Relaxed surfaces of HfZr3O (R-3)

Miller indices refer to the conventional cell with roughly a = 11.2 Å, c = 15.5 Å. A slab's termination, or an adsorbate's site, needn't be the most stable one. Unless it was free, the lattice is the bulk crystal's, which may come from another functional.

A (0001) slab (12 Hf, 12 O and 36 Zr atoms), relaxed in r2SCAN with the first 31 atoms held:
60
Lattice="11.269 0 0 -5.6345 9.7592 0 0 0 25.3216" pbc="T T F"
O 5.622 0.062 6.614
Zr -1.012 8.235 7.524
Zr -0.924 1.628 7.62
Hf 4.744 1.638 7.599
Zr -0.945 4.849 7.605
Zr 7.497 6.481 7.618
Zr 4.691 8.136 7.592
Zr 1.816 9.684 7.563
Zr 1.888 3.269 7.65
Hf 7.486 3.272 7.729
Hf 4.731 4.834 7.685
Zr 1.88 6.495 7.657
Zr -3.81 9.748 7.661
O -0.01 3.263 8.883
O -2.8 8.117 8.874
O 2.82 8.132 8.875
Zr 3.708 0.013 10.105
Hf 6.586 1.649 10.099
Zr 0.949 1.665 10.133
Hf 3.77 3.231 10.099
Zr 9.403 3.205 10.105
Zr 0.938 4.867 10.137
Hf 6.548 4.879 10.099
Zr -1.888 6.514 10.137
Zr 3.792 6.541 10.105
Zr -4.667 8.105 10.133
Zr 0.95 8.138 10.137
Zr 3.718 9.748 10.133
O 2.817 1.627 11.411
O 8.452 1.627 11.411
O 5.634 6.506 11.411
Zr 7.479 0.043 12.741
Zr 1.945 3.262 12.736
Zr 7.489 6.46 12.746
Hf 1.882 0.022 12.769
Zr 4.655 1.584 12.764
Hf 10.292 1.602 12.766
Zr 7.572 3.245 12.76
Zr -0.935 4.851 12.782
Zr 4.686 4.927 12.775
Zr 1.896 6.517 12.768
Zr -0.975 8.144 12.756
Hf 4.704 8.118 12.783
O -2.797 4.881 13.996
O 2.825 4.883 13.996
O -0.023 9.745 13.998
Hf 0.916 1.63 15.111
Zr 6.553 1.67 15.211
Zr 0.942 4.827 15.223
Zr 6.567 4.856 15.208
Hf -4.66 8.161 15.206
Zr 9.4 3.226 15.268
Zr 3.738 3.253 15.27
Zr -1.988 6.503 15.329
Zr 3.673 6.523 15.315
Zr 1.011 8.24 15.302
Zr -1.86 9.683 15.348
Hf 3.789 9.729 15.265
O 2.849 8.183 16.247
O -2.895 8.149 16.253

A (0001) slab (12 Hf, 12 O and 36 Zr atoms), relaxed in r2SCAN with the first 32 atoms held:
60
Lattice="11.269 0 0 -5.6345 9.7592 0 0 0 25.3216" pbc="T T F"
O -2.878 8.152 6.616
O 2.858 8.173 6.624
Zr -1.98 6.503 7.545
Zr -1.851 9.682 7.536
Zr 9.4 3.233 7.629
Zr 3.747 3.256 7.599
Zr 3.681 6.522 7.581
Hf -4.654 8.167 7.643
Zr 1.02 8.234 7.561
Hf 3.804 9.727 7.588
Hf 0.92 1.619 7.724
Zr 6.558 1.673 7.65
Zr 0.934 4.846 7.65
Zr 6.562 4.851 7.66
O -2.796 4.888 8.883
O 2.818 4.881 8.881
O -0.013 9.744 8.873
Hf 1.865 0.022 10.099
Zr 7.5 0.048 10.105
Zr 4.686 1.588 10.133
Hf 10.318 1.604 10.099
Zr 1.926 3.24 10.105
Zr 7.551 3.264 10.133
Zr -0.95 4.875 10.137
Zr 4.667 4.907 10.133
Zr 1.888 6.499 10.137
Zr 7.477 6.471 10.105
Zr -0.938 8.145 10.137
Hf 4.721 8.133 10.099
O 2.817 1.627 11.411
O 8.452 1.627 11.411
O 5.634 6.506 11.411
Zr 3.707 0.003 12.747
Zr -1.844 3.193 12.744
Hf 6.555 4.897 12.749
Zr 3.793 6.558 12.746
Zr 0.942 8.156 12.746
Zr 9.345 0.011 12.769
Hf 6.593 1.629 12.783
Zr 0.982 1.666 12.77
Hf 3.764 3.22 12.777
Zr 0.955 4.861 12.772
Zr -1.888 6.493 12.782
Zr 6.603 8.074 12.756
O -0.004 3.254 13.998
O -2.801 8.115 14.003
O 2.821 8.136 13.996
Hf 7.489 3.281 15.111
Zr 1.897 3.269 15.244
Hf 4.732 4.84 15.155
Zr 1.885 6.5 15.205
Zr -3.803 9.743 15.205
Zr -0.924 1.628 15.252
Hf 4.741 1.636 15.261
Zr -0.952 4.836 15.268
Zr 7.494 6.474 15.272
Zr 4.69 8.136 15.276
Zr 1.817 9.683 15.323
Zr -1.013 8.238 15.351
O 5.618 0.067 16.261

A (0001) slab with F added as an adsorbate (1 F, 12 Hf, 12 O and 36 Zr atoms), relaxed in r2SCAN with the first 32 atoms held:
61
Lattice="11.269 0 0 -5.6345 9.7592 0 0 0 25.3216" pbc="T T F"
O -2.878 8.152 6.616
O 2.858 8.173 6.624
Zr -1.98 6.503 7.545
Zr -1.851 9.682 7.536
Zr 9.4 3.233 7.629
Zr 3.747 3.256 7.599
Zr 3.681 6.522 7.581
Hf -4.654 8.167 7.643
Zr 1.02 8.234 7.561
Hf 3.804 9.727 7.588
Hf 0.92 1.619 7.724
Zr 6.558 1.673 7.65
Zr 0.934 4.846 7.65
Zr 6.562 4.851 7.66
O -2.796 4.888 8.883
O 2.818 4.881 8.881
O -0.013 9.744 8.873
Hf 1.865 0.022 10.099
Zr 7.5 0.048 10.105
Zr 4.686 1.588 10.133
Hf 10.318 1.604 10.099
Zr 1.926 3.24 10.105
Zr 7.551 3.264 10.133
Zr -0.95 4.875 10.137
Zr 4.667 4.907 10.133
Zr 1.888 6.499 10.137
Zr 7.477 6.471 10.105
Zr -0.938 8.145 10.137
Hf 4.721 8.133 10.099
O 2.817 1.627 11.411
O 8.452 1.627 11.411
O 5.634 6.506 11.411
Zr -1.834 3.207 12.724
Zr 3.779 6.563 12.728
Zr 6.596 8.082 12.749
Zr 0.939 8.153 12.745
Zr -1.928 9.747 12.726
Zr 9.35 0.01 12.769
Hf 6.609 1.643 12.815
Zr 0.981 1.664 12.763
Hf 3.76 3.219 12.801
Zr 0.947 4.873 12.764
Hf 6.53 4.896 12.792
Zr -1.89 6.49 12.762
O -0.008 3.262 13.982
O -2.797 8.116 13.985
O 2.817 8.132 13.99
Hf 7.544 3.281 15.144
Zr 1.875 0.011 15.197
Hf 4.719 1.591 15.231
Zr 10.297 1.656 15.232
Zr 1.838 3.271 15.237
Hf 4.684 4.864 15.185
Zr 1.932 6.472 15.223
Zr -0.985 4.837 15.272
Zr -3.74 6.52 15.257
Zr 4.706 8.068 15.261
Zr -1.011 8.25 15.348
Zr 1.839 9.649 15.32
O 5.647 0.068 16.263
F 5.707 3.229 16.354

A (0001) slab with F added as an adsorbate (1 F, 12 Hf, 12 O and 36 Zr atoms), relaxed in r2SCAN with the first 32 atoms held:
61
Lattice="11.269 0 0 -5.6345 9.7592 0 0 0 25.3216" pbc="T T F"
O -2.878 8.152 6.616
O 2.858 8.173 6.624
Zr -1.98 6.503 7.545
Zr -1.851 9.682 7.536
Zr 9.4 3.233 7.629
Zr 3.747 3.256 7.599
Zr 3.681 6.522 7.581
Hf -4.654 8.167 7.643
Zr 1.02 8.234 7.561
Hf 3.804 9.727 7.588
Hf 0.92 1.619 7.724
Zr 6.558 1.673 7.65
Zr 0.934 4.846 7.65
Zr 6.562 4.851 7.66
O -2.796 4.888 8.883
O 2.818 4.881 8.881
O -0.013 9.744 8.873
Hf 1.865 0.022 10.099
Zr 7.5 0.048 10.105
Zr 4.686 1.588 10.133
Hf 10.318 1.604 10.099
Zr 1.926 3.24 10.105
Zr 7.551 3.264 10.133
Zr -0.95 4.875 10.137
Zr 4.667 4.907 10.133
Zr 1.888 6.499 10.137
Zr 7.477 6.471 10.105
Zr -0.938 8.145 10.137
Hf 4.721 8.133 10.099
O 2.817 1.627 11.411
O 8.452 1.627 11.411
O 5.634 6.506 11.411
Zr -1.833 3.185 12.74
Hf 6.55 4.897 12.75
Zr 0.94 8.164 12.74
Zr -1.927 9.751 12.734
Zr 9.334 0.008 12.761
Zr 0.978 1.648 12.769
Hf 6.596 1.625 12.776
Hf 3.746 3.228 12.807
Zr 0.963 4.875 12.797
Zr -1.895 6.483 12.767
Zr 3.792 6.552 12.753
Zr -4.663 8.078 12.752
O 0 3.245 13.998
O -2.796 8.107 13.999
O 2.808 8.139 13.997
Hf 7.485 3.279 15.111
Zr 1.874 0.006 15.2
Hf 4.751 1.599 15.222
Zr -1.007 4.829 15.248
Hf 4.742 4.838 15.187
Zr 1.954 6.529 15.238
Zr 4.73 8.187 15.228
Zr -0.933 1.629 15.276
Zr 1.832 3.275 15.264
Zr 7.485 6.473 15.261
Zr -0.98 8.21 15.323
Zr 1.828 9.684 15.346
O 5.619 0.058 16.257
F 2.884 4.885 16.417
